Relaxed crystal structures

Cs2HgI4 (Pnma), relaxed in r2SCAN+rVV10:
{"group": "Pnma", "cell": {"a": 10.872, "b": 8.401, "c": 14.656}, "sites": [["Cs", "4c", 0.1092, 0.25, 0.0836], ["Cs", "4c", 0.9802, 0.25, 0.6621], ["Hg", "4c", 0.2193, 0.25, 0.4232], ["I", "4c", 0.9655, 0.25, 0.3994], ["I", "4c", 0.3211, 0.25, 0.6006], ["I", "8d", 0.3284, 0.9808, 0.3444]]}
